Relaxed crystal structures

Mg2Ni9O13 (Cm), relaxed in r2SCAN:
{"group": "Cm", "cell": {"a": 9.578, "b": 2.866, "c": 16.092, "beta": 98.92}, "sites": [["Mg", "2a", 0, 0, 0], ["Mg", "2a", 0.4366, 0, 0.462], ["Ni", "2a", 0.1583, 0, 0.3592], ["Ni", "2a", 0.2148, 0, 0.5661], ["Ni", "2a", 0.2279, 0, 0.9008], ["Ni", "2a", 0.276, 0, 0.1074], ["Ni", "2a", 0.4754, 0, 0.816], ["Ni", "2a", 0.5688, 0, 0.1925], ["Ni", "2a", 0.7273, 0, 0.7351], ["Ni", "2a", 0.8646, 0, 0.2741], ["Ni", "2a", 0.9754, 0, 0.653], ["O", "2a", 0.0843, 0, 0.4627], ["O", "2a", 0.097, 0, 0.7736], ["O", "2a", 0.2172, 0, 0.2341], ["O", "2a", 0.3511, 0, 0.0055], ["O", "2a", 0.3652, 0, 0.7047], ["O", "2a", 0.5114, 0, 0.3024], ["O", "2a", 0.589, 0, 0.9208], ["O", "2a", 0.6118, 0, 0.6205], ["O", "2a", 0.6288, 0, 0.0872], ["O", "2a", 0.8068, 0, 0.3786], ["O", "2a", 0.8456, 0, 0.5462], ["O", "2a", 0.849, 0, 0.8494], ["O", "2a", 0.921, 0, 0.1659]]}

Ni9Rh2O13 (C2/m), relaxed in r2SCAN:
{"group": "I2/m", "cell": {"a": 10.577, "b": 4.057, "c": 11.015, "beta": 89.96}, "sites": [["Rh", "4i", 0.9332, 0, 0.3852], ["Ni", "2a", 0, 0, 0], ["Ni", "4i", 0.7723, 0, 0.1531], ["Ni", "4i", 0.1647, 0, 0.2159], ["Ni", "4i", 0.5288, 0, 0.3132], ["Ni", "4i", 0.2951, 0, 0.4635], ["O", "2b", 0, 0.5, 0], ["O", "4i", 0.1818, 0, 0.0296], ["O", "4i", 0.5852, 0, 0.1421], ["O", "4i", 0.9677, 0, 0.1944], ["O", "4i", 0.3383, 0, 0.2874], ["O", "4i", 0.7404, 0, 0.3463], ["O", "4i", 0.1085, 0, 0.4439]]}

Ni9Au2O13 (P2/m), relaxed in r2SCAN:
{"group": "P2/m", "cell": {"a": 5.107, "b": 2.84, "c": 36.432, "beta": 85.97}, "sites": [["Au", "2m", -0.1196, 0, 0.2506], ["Au", "2m", 0.6219, 0, 0.4169], ["Ni", "2m", 0.3145, 0, 0.0337], ["Ni", "2n", 0.8145, 0.5, 0.0336], ["Ni", "2m", -0.0549, 0, 0.1011], ["Ni", "2n", 0.4434, 0.5, 0.1009], ["Ni", "2m", 0.5856, 0, 0.1688], ["Ni", "2n", 0.0973, 0.5, 0.1699], ["Ni", "2m", 0.2396, 0, 0.334], ["Ni", "2n", 0.7394, 0.5, 0.3338], ["Ni", "1c", 0, 0, 0.5], ["Ni", "1h", 0.5, 0.5, 0.5], ["O", "1a", 0, 0, 0], ["O", "1e", 0.5, 0.5, 0], ["O", "2m", 0.6306, 0, 0.0673], ["O", "2n", 0.127, 0.5, 0.0673], ["O", "2m", 0.2544, 0, 0.133], ["O", "2n", 0.7481, 0.5, 0.1357], ["O", "2m", -0.0957, 0, 0.1962], ["O", "2n", 0.4157, 0.5, 0.1937], ["O", "2m", -0.1095, 0, 0.3052], ["O", "2n", 0.4265, 0.5, 0.3106], ["O", "2m", 0.5886, 0, 0.3627], ["O", "2n", 0.0522, 0.5, 0.3572], ["O", "2m", 0.6528, 0, 0.4712], ["O", "2n", 0.1874, 0.5, 0.4767]]}

Ni9Au2O13 (Cm), relaxed in r2SCAN:
{"group": "Cm", "cell": {"a": 5.041, "b": 8.664, "c": 34.644, "beta": 89.32}, "sites": [["Au", "2a", 0.3333, 0, 0.5924], ["Au", "4b", 0.3302, 0.3344, 0.5933], ["Au", "2a", 0.6391, 0, 0.7658], ["Au", "4b", 0.0105, 0.3357, 0.9375], ["Ni", "2a", 0.3394, 0, 0.024], ["Ni", "4b", 0.3537, 0.3382, 0.0239], ["Ni", "4b", 0.0126, 0.3324, 0.0933], ["Ni", "2a", 0.6825, 0, 0.1596], ["Ni", "4b", 0.6694, 0.3372, 0.1596], ["Ni", "2a", 0.3304, 0, 0.2313], ["Ni", "4b", 0.3372, 0.3359, 0.2313], ["Ni", "4b", 0.0021, 0.3318, 0.2993], ["Ni", "2a", 0.6724, 0, 0.3679], ["Ni", "4b", 0.6722, 0.3391, 0.368], ["Ni", "4b", 0.3435, 0.3321, 0.4364], ["Ni", "2a", 0.01, 0, 0.5052], ["Ni", "4b", 0.004, 0.3352, 0.5052], ["Ni", "2a", -0.0085, 0, 0.6811], ["Ni", "4b", -0.0145, 0.3318, 0.6809], ["Ni", "2a", 0.3386, 0, 0.8514], ["Ni", "4b", 0.3503, 0.3338, 0.8506], ["O", "2a", 0.0196, 0, -0.0018], ["O", "4b", 0.0115, 0.3306, -0.0049], ["O", "2a", 0.6512, 0, 0.0533], ["O", "4b", 0.7025, 0.3165, 0.0548], ["O", "2a", 0.3619, 0, 0.1281], ["O", "4b", 0.3343, 0.3256, 0.128], ["O", "2a", -0.0104, 0, 0.1993], ["O", "4b", -0.0039, 0.3279, 0.197], ["O", "2a", 0.6544, 0, 0.2622], ["O", "4b", 0.6864, 0.3187, 0.2629], ["O", "2a", 0.3419, 0, 0.3385], ["O", "4b", 0.3134, 0.3151, 0.3359], ["O", "2a", 0.0026, 0, 0.3977], ["O", "4b", 0.032, 0.3151, 0.4003], ["O", "2a", 0.7066, 0, 0.4737], ["O", "4b", 0.6603, 0.3194, 0.4738], ["O", "2a", 0.335, 0, 0.5326], ["O", "4b", 0.3374, 0.3333, 0.5345], ["O", "2a", 0.3379, 0, 0.6516], ["O", "4b", 0.3195, 0.3362, 0.6525], ["O", "2a", 0.6415, 0, 0.7091], ["O", "4b", 0.6539, 0.3327, 0.7067], ["O", "2a", 0.6581, 0, 0.8225], ["O", "4b", 0.6906, 0.332, 0.8251], ["O", "2a", 0.0056, 0, 0.8766], ["O", "4b", 0.0138, 0.3402, 0.8797]]}

Ni9Au2O13 (Pm), relaxed in r2SCAN:
{"group": "Pm", "cell": {"a": 5.076, "b": 2.889, "c": 33.46, "beta": 91.32}, "sites": [["Ni", "1a", 0, 0, 0], ["Ni", "1a", 0.0002, 0, 0.2175], ["Ni", "1a", 0.0206, 0, 0.793], ["Ni", "1a", 0.3233, 0, 0.3572], ["Ni", "1a", 0.3342, 0, 0.1469], ["Ni", "1a", 0.3428, 0, 0.5405], ["Ni", "1a", 0.3492, 0, 0.9344], ["Ni", "1a", 0.3642, 0, 0.724], ["Ni", "1a", 0.666, 0, 0.2882], ["Ni", "1a", 0.6851, 0, 0.0794], ["Ni", "1a", 0.6865, 0, 0.8637], ["Ni", "1b", 0.1768, 0.5, 0.0754], ["Ni", "1b", 0.187, 0.5, 0.8633], ["Ni", "1b", 0.5002, 0.5, 0.2175], ["Ni", "1b", 0.5103, 0.5, 0.0051], ["Ni", "1b", 0.8286, 0.5, 0.3601], ["Ni", "1b", 0.8426, 0.5, 0.5405], ["Ni", "1b", 0.8591, 0.5, 0.7208], ["Au", "1a", 0.0184, 0, 0.631], ["Au", "1a", 0.6671, 0, 0.4499], ["Au", "1b", 0.1651, 0.5, 0.4493], ["Au", "1b", 0.5206, 0.5, 0.6317], ["O", "1a", 0.0141, 0, 0.6924], ["O", "1a", 0.0152, 0, 0.57], ["O", "1a", 0.0404, 0, 0.1052], ["O", "1a", 0.0491, 0, 0.8925], ["O", "1a", 0.3249, 0, 0.8338], ["O", "1a", 0.3456, 0, 0.0411], ["O", "1a", 0.3627, 0, 0.247], ["O", "1a", 0.6375, 0, 0.1881], ["O", "1a", 0.65, 0, 0.9756], ["O", "1a", 0.6699, 0, 0.511], ["O", "1a", 0.6743, 0, 0.3885], ["O", "1a", 0.7268, 0, 0.751], ["O", "1a", 0.9608, 0, 0.3299], ["O", "1b", 0.1503, 0.5, 0.3882], ["O", "1b", 0.1596, 0.5, 0.7543], ["O", "1b", 0.178, 0.5, 0.5102], ["O", "1b", 0.19, 0.5, 0.9706], ["O", "1b", 0.1963, 0.5, 0.1854], ["O", "1b", 0.4784, 0.5, 0.1083], ["O", "1b", 0.4901, 0.5, 0.8956], ["O", "1b", 0.5076, 0.5, 0.5708], ["O", "1b", 0.528, 0.5, 0.3265], ["O", "1b", 0.5365, 0.5, 0.6927], ["O", "1b", 0.8043, 0.5, 0.2497], ["O", "1b", 0.866, 0.5, 0.0423], ["O", "1b", 0.8825, 0.5, 0.831]]}

Ni9Au2O13 (Cm), relaxed in r2SCAN:
{"group": "Cm", "cell": {"a": 5.03, "b": 14.528, "c": 21.446, "beta": 89.99}, "sites": [["Au", "2a", 0.3333, 0, 0.6291], ["Au", "4b", 0.3473, 0.2024, 0.6271], ["Au", "4b", 0.3381, 0.4004, 0.6284], ["Au", "2a", -0.0359, 0, 0.9074], ["Ni", "2a", 0.3307, 0, 0.0441], ["Ni", "4b", 0.3636, 0.1998, 0.0388], ["Ni", "4b", 0.3412, 0.3967, 0.0407], ["Ni", "2a", 0.0317, 0, 0.1556], ["Ni", "4b", 0.0203, 0.1987, 0.1526], ["Ni", "2a", 0.6722, 0, 0.2611], ["Ni", "4b", 0.6735, 0.1985, 0.2596], ["Ni", "4b", 0.6809, 0.4017, 0.2657], ["Ni", "4b", 0.3396, 0.1962, 0.3741], ["Ni", "4b", 0.3369, 0.4036, 0.3746], ["Ni", "2a", 0.0105, 0, 0.487], ["Ni", "4b", 0.0048, 0.2002, 0.4868], ["Ni", "4b", 0.0046, 0.4009, 0.4866], ["Ni", "2a", 0.6669, 0, 0.7703], ["Ni", "4b", 0.676, 0.2, 0.7689], ["Ni", "4b", 0.6735, 0.3978, 0.7714], ["O", "2a", -0.0267, 0, 0.0003], ["O", "4b", 0.0526, 0.196, -0.0037], ["O", "4b", 0.0132, 0.405, 0.0042], ["O", "4b", 0.7068, 0.2056, 0.0878], ["O", "4b", 0.6416, 0.4074, 0.0938], ["O", "2a", 0.3202, 0, 0.2199], ["O", "4b", 0.3386, 0.2082, 0.2079], ["O", "4b", 0.3825, 0.4009, 0.2122], ["O", "2a", -0.0188, 0, 0.3186], ["O", "4b", 0.015, 0.1948, 0.3165], ["O", "4b", 0.0048, 0.3926, 0.3132], ["O", "2a", 0.7068, 0, 0.436], ["O", "4b", 0.67, 0.2022, 0.4293], ["O", "4b", 0.6534, 0.3907, 0.4352], ["O", "2a", 0.3238, 0, 0.533], ["O", "4b", 0.345, 0.2053, 0.5316], ["O", "4b", 0.3464, 0.3991, 0.5331], ["O", "2a", 0.3355, 0, 0.7258], ["O", "4b", 0.3511, 0.2042, 0.7226], ["O", "4b", 0.3331, 0.401, 0.7243], ["O", "2a", -0.0168, 0, 0.8158], ["O", "4b", 0.0062, 0.2035, 0.811], ["O", "4b", 0.0156, 0.3981, 0.8119]]}

Ni9Au2O13 (Cm), relaxed in r2SCAN:
{"group": "Cm", "cell": {"a": 15.115, "b": 2.873, "c": 35.078, "beta": 91.95}, "sites": [["Au", "2a", 0.1111, 0, 0.598], ["Au", "2a", 0.4452, 0, 0.5961], ["Au", "2a", 0.7793, 0, 0.5961], ["Au", "2a", 0.5484, 0, 0.7696], ["Au", "2a", 0.312, 0, 0.9459], ["Au", "2a", 0.6318, 0, 0.9445], ["Ni", "2a", 0.0812, 0, 0.0302], ["Ni", "2a", 0.4214, 0, 0.0302], ["Ni", "2a", 0.753, 0, 0.0315], ["Ni", "2a", -0.0327, 0, 0.1003], ["Ni", "2a", 0.649, 0, 0.0995], ["Ni", "2a", 0.2007, 0, 0.1676], ["Ni", "2a", 0.5323, 0, 0.1676], ["Ni", "2a", 0.8636, 0, 0.1655], ["Ni", "2a", 0.0939, 0, 0.2366], ["Ni", "2a", 0.4297, 0, 0.239], ["Ni", "2a", 0.7617, 0, 0.2373], ["Ni", "2a", 0.3266, 0, 0.305], ["Ni", "2a", 0.6449, 0, 0.3053], ["Ni", "2a", 0.2134, 0, 0.375], ["Ni", "2a", 0.5414, 0, 0.3714], ["Ni", "2a", 0.877, 0, 0.3734], ["Ni", "2a", 0.1106, 0, 0.4409], ["Ni", "2a", 0.4288, 0, 0.4413], ["Ni", "2a", -0.0056, 0, 0.5096], ["Ni", "2a", 0.3249, 0, 0.5086], ["Ni", "2a", 0.6592, 0, 0.5111], ["Ni", "2a", 0.003, 0, 0.6843], ["Ni", "2a", 0.339, 0, 0.6823], ["Ni", "2a", 0.6742, 0, 0.6849], ["Ni", "2a", 0.0841, 0, 0.856], ["Ni", "2a", 0.4151, 0, 0.856], ["Ni", "2a", 0.748, 0, 0.861], ["O", "2a", -0.027, 0, 0.0039], ["O", "2a", 0.3146, 0, 0.0029], ["O", "2a", 0.6343, 0, 0.0018], ["O", "2a", 0.1846, 0, 0.0616], ["O", "2a", 0.5252, 0, 0.0636], ["O", "2a", 0.8749, 0, 0.0585], ["O", "2a", 0.0869, 0, 0.1322], ["O", "2a", 0.4238, 0, 0.1347], ["O", "2a", 0.7451, 0, 0.1385], ["O", "2a", -0.021, 0, 0.202], ["O", "2a", 0.3137, 0, 0.2027], ["O", "2a", 0.6446, 0, 0.2044], ["O", "2a", 0.2073, 0, 0.2719], ["O", "2a", 0.5494, 0, 0.2654], ["O", "2a", 0.8697, 0, 0.2698], ["O", "2a", 0.1067, 0, 0.342], ["O", "2a", 0.424, 0, 0.3452], ["O", "2a", 0.7628, 0, 0.3391], ["O", "2a", 0.9913, 0, 0.4081], ["O", "2a", 0.3293, 0, 0.4015], ["O", "2a", 0.6508, 0, 0.405], ["O", "2a", 0.2035, 0, 0.4818], ["O", "2a", 0.5455, 0, 0.4757], ["O", "2a", 0.8902, 0, 0.4782], ["O", "2a", 0.1044, 0, 0.5384], ["O", "2a", 0.4428, 0, 0.5381], ["O", "2a", 0.7736, 0, 0.5389], ["O", "2a", 0.1132, 0, 0.6575], ["O", "2a", 0.4471, 0, 0.6546], ["O", "2a", 0.7859, 0, 0.6541], ["O", "2a", 0.2348, 0, 0.7089], ["O", "2a", 0.5581, 0, 0.7132], ["O", "2a", 0.8926, 0, 0.7088], ["O", "2a", 0.1949, 0, 0.834], ["O", "2a", 0.5353, 0, 0.8258], ["O", "2a", 0.8508, 0, 0.8337], ["O", "2a", -0.0225, 0, 0.8795], ["O", "2a", 0.3019, 0, 0.8887], ["O", "2a", 0.6365, 0, 0.8868]]}
